Relaxed structures: P6/mmm HfB2(0001) on Fd-3m LaRu2(111)

3 cells of HfB2(0001) on 1 of LaRu2(111), with [01-10] along [10-1]; the film is strained by −0.2% and −0.2% in the plane and +0.4% along its normal. The learned potential PET-MAD placed the film on the substrate, for up to three pairs of terminations. DFT then relaxed up to 6 Å on each side of the interface, with the rest of the substrate held and the rest of the film rigid, and the same atoms of each slab alone.

The interface (24 B, 12 Hf, 6 La and 12 Ru atoms), relaxed in r2SCAN+rVV10:
54
Lattice="5.4147 0 0 -2.7073 4.6892 0 0 0 40.32" pbc="T T F"
La 2.704 4.685 7.069
Ru 2.702 0.001 8.58
Ru 1.372 2.322 8.577
Ru 4.055 2.333 8.581
La 2.695 4.685 10.322
Ru -0.011 3.122 10.764
La 2.7 1.561 11.401
Ru 0 1.563 13.039
Ru -1.354 3.908 13.039
Ru 1.354 3.908 13.039
La 2.698 1.47 14.654
Ru 2.708 4.537 15.216
La -0.049 2.97 15.761
Ru 2.532 3.328 17.416
Ru 3.84 0.694 17.496
Ru 1.422 0.765 17.577
La -0.258 2.968 19.102
Ru 2.442 1.41 19.871
B 0.647 1.416 21.259
B 4.258 1.419 21.254
B 1.56 2.99 21.254
B 3.349 2.987 21.253
B -1.163 4.554 21.26
B 0.655 4.556 21.253
Hf 2.454 1.424 22.948
Hf -0.256 2.99 22.959
Hf 2.455 4.549 22.96
B 0.649 1.423 24.704
B 4.258 1.425 24.704
B 1.552 2.987 24.704
B 3.356 2.985 24.702
B -1.155 4.552 24.703
B 0.647 4.55 24.703
Hf 2.454 1.423 26.442
Hf -0.254 2.986 26.442
Hf 2.454 4.549 26.442
B 0.649 1.423 28.186
B 4.259 1.423 28.186
B 1.551 2.986 28.186
B 3.356 2.986 28.186
B -1.156 4.549 28.186
B 0.649 4.549 28.186
Hf 2.452 1.423 29.924
Hf -0.256 2.986 29.924
Hf 2.452 4.549 29.924
B 0.646 1.422 31.63
B 4.256 1.421 31.63
B 1.549 2.984 31.63
B 3.353 2.985 31.63
B -1.158 4.548 31.63
B 0.646 4.548 31.63
Hf 2.453 1.424 33.341
Hf -0.254 2.987 33.341
Hf 2.453 4.55 33.341

The strained slab of P6/mmm HfB2(0001) alone (24 B and 12 Hf atoms), relaxed in r2SCAN+rVV10:
36
Lattice="5.4147 0 0 -2.7073 4.6892 0 0 0 25.6" pbc="T T F"
B 0.735 1.423 6.757
B 4.333 1.403 6.757
B 1.626 2.966 6.757
B 3.442 2.986 6.757
B -1.081 4.529 6.757
B 0.735 4.549 6.757
Hf 2.534 1.413 8.374
Hf -0.173 2.976 8.375
Hf 2.534 4.539 8.375
B 0.729 1.412 10.148
B 4.339 1.413 10.148
B 1.632 2.977 10.148
B 3.436 2.975 10.148
B -1.075 4.54 10.148
B 0.729 4.538 10.148
Hf 2.534 1.413 11.89
Hf -0.173 2.976 11.89
Hf 2.534 4.539 11.89
B 0.729 1.413 13.634
B 4.339 1.413 13.634
B 1.632 2.976 13.634
B 3.436 2.976 13.634
B -1.076 4.539 13.634
B 0.729 4.539 13.634
Hf 2.532 1.413 15.372
Hf -0.175 2.976 15.372
Hf 2.532 4.539 15.372
B 0.726 1.411 17.078
B 4.336 1.411 17.078
B 1.629 2.974 17.078
B 3.434 2.974 17.078
B -1.078 4.537 17.078
B 0.726 4.537 17.078
Hf 2.534 1.413 18.789
Hf -0.174 2.976 18.789
Hf 2.534 4.54 18.789

The interface (24 B, 12 Hf, 6 La and 12 Ru atoms), relaxed in r2SCAN+rVV10:
54
Lattice="5.4147 0 0 -2.7073 4.6892 0 0 0 40.32" pbc="T T F"
La 2.712 1.558 7.151
Ru 0.021 3.115 7.178
Ru -0.003 1.444 8.925
Ru -1.438 3.952 8.932
Ru 1.453 3.965 8.932
La 2.705 1.56 10.608
Ru 2.707 4.682 11.304
La -0.001 3.12 11.697
Ru 1.354 0.781 13.421
Ru 4.061 0.781 13.421
Ru 2.707 3.126 13.421
La -0.055 3.106 14.899
Ru 2.563 1.552 15.69
La 2.532 4.596 16.096
Ru 2.027 1.746 18.054
La -0.746 2.464 18.236
Ru 0.752 4.474 19.142
Ru -2.11 4.564 19.179
Hf 1.994 2.273 21.082
Hf 4.695 0.705 21.305
Hf -0.706 3.865 21.306
B 1.095 0.73 22.981
B 2.89 0.731 22.979
B 0.205 2.286 22.967
B 3.781 2.287 22.969
B 1.099 3.84 22.984
B 2.887 3.84 22.981
Hf 4.7 0.725 24.724
Hf 1.992 2.285 24.731
Hf -0.715 3.847 24.724
B 1.09 0.722 26.455
B 2.895 0.722 26.455
B 0.187 2.285 26.455
B 3.797 2.285 26.455
B 1.09 3.848 26.455
B 2.895 3.848 26.455
Hf 4.699 0.722 28.199
Hf 1.992 2.285 28.199
Hf -0.715 3.848 28.199
B 1.09 0.72 29.92
B 2.895 0.72 29.921
B 0.187 2.284 29.921
B 3.797 2.283 29.92
B 1.09 3.846 29.92
B 2.895 3.847 29.921
Hf 4.698 0.72 31.669
Hf 1.991 2.283 31.669
Hf -0.716 3.846 31.669
B 1.092 0.721 33.278
B 2.896 0.718 33.276
B 0.189 2.281 33.276
B 3.799 2.284 33.278
B 1.091 3.847 33.278
B 2.896 3.844 33.276

The strained slab of P6/mmm HfB2(0001) alone (24 B and 12 Hf atoms), relaxed in r2SCAN+rVV10:
36
Lattice="5.4147 0 0 -2.7073 4.6892 0 0 0 25.6" pbc="T T F"
Hf 4.672 0.733 6.809
Hf 1.965 2.296 6.809
Hf -0.743 3.859 6.809
B 1.063 0.733 8.489
B 2.867 0.733 8.489
B 0.159 2.296 8.489
B 3.77 2.297 8.489
B 1.062 3.859 8.489
B 2.867 3.859 8.489
Hf 4.672 0.733 10.233
Hf 1.965 2.296 10.233
Hf -0.743 3.859 10.233
B 1.062 0.733 11.966
B 2.867 0.733 11.966
B 0.16 2.296 11.966
B 3.769 2.296 11.966
B 1.062 3.859 11.966
B 2.867 3.859 11.966
Hf 4.672 0.733 13.711
Hf 1.965 2.296 13.711
Hf -0.743 3.859 13.711
B 1.062 0.731 15.432
B 2.867 0.731 15.432
B 0.16 2.294 15.432
B 3.77 2.294 15.432
B 1.062 3.857 15.432
B 2.867 3.858 15.432
Hf 4.671 0.731 17.18
Hf 1.964 2.294 17.18
Hf -0.744 3.857 17.18
B 1.064 0.731 18.79
B 2.869 0.729 18.787
B 0.161 2.292 18.787
B 3.771 2.295 18.79
B 1.064 3.858 18.79
B 2.869 3.855 18.787

The interface (24 B, 12 Hf, 6 La and 12 Ru atoms), relaxed in r2SCAN+rVV10:
54
Lattice="5.4147 0 0 -2.7073 4.6892 0 0 0 40.32" pbc="T T F"
La 2.704 4.685 6.744
Ru 2.702 0.001 8.255
Ru 1.372 2.322 8.252
Ru 4.055 2.333 8.255
La 2.695 4.685 9.997
Ru -0.011 3.122 10.439
La 2.7 1.561 11.076
Ru 0 1.563 12.714
Ru -1.354 3.908 12.714
Ru 1.354 3.908 12.714
La 2.655 1.617 14.351
Ru 5.304 0.067 14.889
La -0.057 3.25 15.423
Ru 4.383 0.91 17.106
Ru 1.421 1.049 17.151
Ru 2.772 3.109 17.267
La 0.151 3.554 18.711
Ru 2.935 1.931 19.515
Hf 3.795 0.461 21.59
Hf 1.132 1.97 21.568
Hf -1.635 3.522 21.586
B 0.195 0.423 23.302
B 2.001 0.421 23.307
B -0.708 1.99 23.309
B 2.901 1.985 23.332
B 0.193 3.547 23.311
B 1.996 3.544 23.304
Hf 3.806 0.42 25.064
Hf 1.094 1.986 25.066
Hf -1.612 3.55 25.062
B 0.194 0.422 26.793
B 1.999 0.422 26.793
B -0.708 1.986 26.793
B 2.901 1.986 26.793
B 0.194 3.549 26.793
B 1.999 3.549 26.793
Hf 3.804 0.422 28.537
Hf 1.097 1.986 28.537
Hf -1.611 3.549 28.537
B 0.194 0.42 30.258
B 1.999 0.421 30.258
B -0.708 1.984 30.258
B 2.902 1.984 30.258
B 0.194 3.546 30.258
B 1.999 3.547 30.258
Hf 3.803 0.42 32.007
Hf 1.096 1.983 32.007
Hf -1.612 3.546 32.007
B 0.196 0.421 33.616
B 2.001 0.418 33.614
B -0.707 1.981 33.614
B 2.903 1.984 33.616
B 0.196 3.547 33.616
B 2.001 3.545 33.614
